Relaxed crystal structures

HgZn3Se2S2 (C2), relaxed in r2SCAN:
{"group": "C2", "cell": {"a": 12.57, "b": 5.659, "c": 5.662, "beta": 116.4}, "sites": [["Zn", "4c", 0.25, 0, 0.267], ["Hg", "2a", 0, 0.4896, 0], ["Zn", "2b", 0, 0.0187, 0.5], ["Se", "4c", 0.1321, 0.7691, 0.8659], ["S", "4c", 0.1321, 0.2364, 0.3985]]}

WSeS (Pnma), relaxed in r2SCAN:
{"group": "Pnma", "cell": {"a": 13.582, "b": 3.246, "c": 5.61}, "sites": [["W", "4c", 0.2503, 0.25, 0.0722], ["S", "4c", 0.3612, 0.25, 0.4057], ["Se", "4c", 0.124, 0.25, 0.4054]]}

MoSeS (Cm), relaxed in r2SCAN:
{"group": "Cm", "cell": {"a": 13.499, "b": 3.252, "c": 5.62, "beta": 96.55}, "sites": [["Mo", "2a", 0, 0, 0], ["Mo", "2a", 0.4995, 0, 0.4998], ["S", "2a", 0.1118, 0, 0.6973], ["S", "2a", 0.3878, 0, 0.1357], ["Se", "2a", 0.8726, 0, 0.6319], ["Se", "2a", 0.6269, 0, 0.2011]]}

Hf3Se2S4 (C2/m), relaxed in r2SCAN:
{"group": "C2/m", "cell": {"a": 6.381, "b": 11.049, "c": 6.303, "beta": 89.05}, "sites": [["Hf", "2a", 0, 0, 0], ["Hf", "4g", 0, 0.3302, 0], ["Se", "4i", 0.3314, 0, 0.2529], ["S", "8j", 0.3285, 0.3345, 0.2237]]}

WSeS (Cm), relaxed in r2SCAN:
{"group": "Cm", "cell": {"a": 13.61, "b": 3.247, "c": 5.61, "beta": 96.36}, "sites": [["W", "2a", 0, 0, 0], ["W", "2a", 0.4996, 0, 0.4998], ["S", "2a", 0.1113, 0, 0.6966], ["S", "2a", 0.3882, 0, 0.1364], ["Se", "2a", 0.8732, 0, 0.6326], ["Se", "2a", 0.6264, 0, 0.2003]]}

Ru3SeS5 (P212121), relaxed in r2SCAN:
{"group": "P2_12_12_1", "cell": {"a": 5.691, "b": 5.691, "c": 17.077}, "sites": [["Ru", "4a", 0.0051, -0.0019, 0.0033], ["Ru", "4a", 0.0055, -0.0007, 0.3324], ["Ru", "4a", -0.0025, 0.0104, 0.667], ["Se", "4a", 0.3861, 0.3816, 0.1273], ["S", "4a", 0.6155, 0.611, 0.2067], ["S", "4a", 0.3832, 0.3846, 0.4626], ["S", "4a", 0.6106, 0.6115, 0.5375], ["S", "4a", 0.3881, 0.3914, 0.7958], ["S", "4a", 0.6135, 0.6173, 0.8691]]}

Ru3SeS5 (Pmn21), relaxed in r2SCAN:
{"group": "Pmn2_1", "cell": {"a": 10.827, "b": 4.628, "c": 5.708}, "sites": [["Ru", "2a", 0, 0.7404, 0.993], ["Ru", "4b", 0.33, 0.7482, 0.0018], ["Se", "2a", 0, 0.9436, 0.3805], ["S", "2a", 0, 0.5378, 0.6214], ["S", "4b", 0.3337, 0.9527, 0.3801], ["S", "4b", 0.334, 0.5568, 0.6181]]}

Ru3SeS5 (P21), relaxed in r2SCAN:
{"group": "P2_1", "cell": {"a": 5.691, "b": 5.691, "c": 17.075, "beta": 89.99}, "sites": [["Ru", "2a", 0.0069, 0.006, 0.9153], ["Ru", "2a", 0.0018, -0.0085, 0.2549], ["Ru", "2a", -0.0004, -0.0073, 0.5825], ["Ru", "2a", 0.4909, 0.9896, 0.0874], ["Ru", "2a", 0.4999, -0.0082, 0.4178], ["Ru", "2a", 0.5009, -0.0077, 0.7475], ["Se", "2a", 0.383, 0.3808, 0.0451], ["S", "2a", 0.6119, 0.6127, 0.1252], ["S", "2a", 0.3874, 0.3798, 0.3806], ["S", "2a", 0.6124, 0.6044, 0.4543], ["S", "2a", 0.3875, 0.3796, 0.7099], ["S", "2a", 0.615, 0.6043, 0.7838], ["Se", "2a", 0.1183, 0.6128, 0.8755], ["S", "2a", 0.8865, 0.3825, 0.9552], ["S", "2a", 0.1112, 0.6075, 0.2148], ["S", "2a", 0.8873, 0.381, 0.2898], ["S", "2a", 0.1124, 0.6042, 0.5455], ["S", "2a", 0.8868, 0.3792, 0.6183]]}
